Relaxed structures: Cu9Al4 with Ni on 4 of 36 Cu sites

The cell and atoms relaxed within their starting symmetry. The learned potential PET-MAD chose the sites of any additives.

The crystal (Al16Cu32Ni4), relaxed in r2SCAN:
{"group": "P-43m", "cell": {"a": 8.591}, "sites": [["Al", "4e", 0.1155, 0.1155, 0.1155], ["Al", "12i", 0.1908, 0.1908, 0.5425], ["Cu", "4e", 0.3266, 0.3266, 0.3266], ["Cu", "4e", 0.395, 0.395, 0.605], ["Cu", "6f", 0, 0, 0.3552], ["Cu", "6g", 0.1439, 0.5, 0.5], ["Cu", "12i", 0.0355, 0.3137, 0.3137], ["Ni", "4e", 0.1683, 0.1683, 0.8317]]}
